Relaxed surfaces of Sr2B2O5 (P21/c)

Miller indices refer to the conventional cell with roughly a = 7.7 Å, b = 5.3 Å, c = 11.9 Å, beta = 92.7°. A slab's termination, or an adsorbate's site, needn't be the most stable one. Unless it was free, the lattice is the bulk crystal's, which may come from another functional.

A (001) slab (8 B, 20 O and 8 Sr atoms), relaxed in r2SCAN:
36
Lattice="5.3369 0 0 0 7.768 0 0 0 27.1315" pbc="T T F"
O 0.088 3.343 8.554
O 1.603 1.484 8.839
B 0.363 1.975 8.954
B 0.29 4.692 8.992
O 1.528 5.176 9.236
Sr 2.943 7.255 9.239
O 4.516 5.383 9.359
O 4.652 1.313 9.534
Sr 3.085 3.323 9.53
O 2.193 7.362 11.558
Sr 0.475 5.282 11.716
Sr 0.27 1.291 11.931
O 1.841 3.194 11.85
O 4.21 3.436 11.901
B 3.041 3.005 12.439
B 2.935 6.872 12.589
O 4.277 6.999 12.749
O 2.128 6.133 13.513
O 3.209 2.228 13.618
O 1.06 1.362 14.383
B 2.402 1.489 14.542
B 2.296 5.356 14.693
O 1.126 4.924 15.23
Sr 5.067 7.07 15.2
O 3.496 5.167 15.281
Sr 4.862 3.079 15.416
O 3.144 0.999 15.574
Sr 2.252 5.038 17.601
O 0.685 7.048 17.597
O 0.821 2.978 17.773
Sr 2.394 1.106 17.892
O 3.809 3.185 17.896
B 5.047 3.669 18.139
B 4.974 6.386 18.177
O 3.734 6.877 18.292
O 5.249 5.018 18.578

A (001) slab with H2O added as an adsorbate (8 B, 2 H, 21 O and 8 Sr atoms), relaxed in r2SCAN with the first 27 atoms held:
39
Lattice="5.3369 0 0 0 7.768 0 0 0 27.1315" pbc="T T F"
O 0.088 3.343 7.304
O 1.603 1.484 7.589
B 0.363 1.975 7.704
B 0.29 4.692 7.742
O 1.528 5.176 7.986
Sr 2.943 7.255 7.989
O 4.516 5.383 8.109
O 4.652 1.313 8.284
Sr 3.085 3.323 8.28
O 2.193 7.362 10.308
Sr 0.475 5.282 10.466
O 1.841 3.194 10.6
Sr 0.27 1.291 10.681
O 4.21 3.436 10.651
B 3.041 3.005 11.189
B 2.935 6.872 11.339
O 4.277 6.999 11.499
O 2.128 6.133 12.263
O 3.209 2.228 12.368
O 1.06 1.362 13.133
B 2.402 1.489 13.292
B 2.296 5.356 13.443
O 1.126 4.924 13.98
O 3.496 5.167 14.031
Sr 5.067 7.07 13.95
Sr 4.862 3.079 14.166
O 3.144 0.999 14.324
Sr 2.235 5.033 16.325
O 0.644 7.033 16.351
O 0.807 2.985 16.483
O 3.802 3.216 16.648
Sr 2.365 1.143 16.702
B 5.047 3.671 16.896
B 4.981 6.354 16.98
O 3.731 6.824 17.161
O 5.285 5 17.384
H 3.177 7.401 18.683
O 2.713 0.346 19.188
H 2.164 7.686 19.846

A (001) slab with NH3 added as an adsorbate (8 B, 3 H, 1 N, 20 O and 8 Sr atoms), relaxed in r2SCAN with the first 27 atoms held:
40
Lattice="5.3369 0 0 0 7.768 0 0 0 27.1315" pbc="T T F"
O 0.088 3.343 7.304
O 1.603 1.484 7.589
B 0.363 1.975 7.704
B 0.29 4.692 7.742
O 1.528 5.176 7.986
Sr 2.943 7.255 7.989
O 4.516 5.383 8.109
O 4.652 1.313 8.284
Sr 3.085 3.323 8.28
O 2.193 7.362 10.308
Sr 0.475 5.282 10.466
O 1.841 3.194 10.6
Sr 0.27 1.291 10.681
O 4.21 3.436 10.651
B 3.041 3.005 11.189
B 2.935 6.872 11.339
O 4.277 6.999 11.499
O 2.128 6.133 12.263
O 3.209 2.228 12.368
O 1.06 1.362 13.133
B 2.402 1.489 13.292
B 2.296 5.356 13.443
O 1.126 4.924 13.98
O 3.496 5.167 14.031
Sr 5.067 7.07 13.95
Sr 4.862 3.079 14.166
O 3.144 0.999 14.324
Sr 2.239 5.046 16.347
O 0.643 7.023 16.329
O 0.785 3.006 16.459
Sr 2.346 1.111 16.7
O 3.78 3.188 16.732
B 5.026 3.676 16.901
B 4.957 6.372 16.963
O 3.733 6.883 17.16
O 5.248 5.012 17.375
H 0.018 0.621 18.534
N 0.811 1.043 19.012
H 0.515 1.97 19.295
H 0.954 0.504 19.858
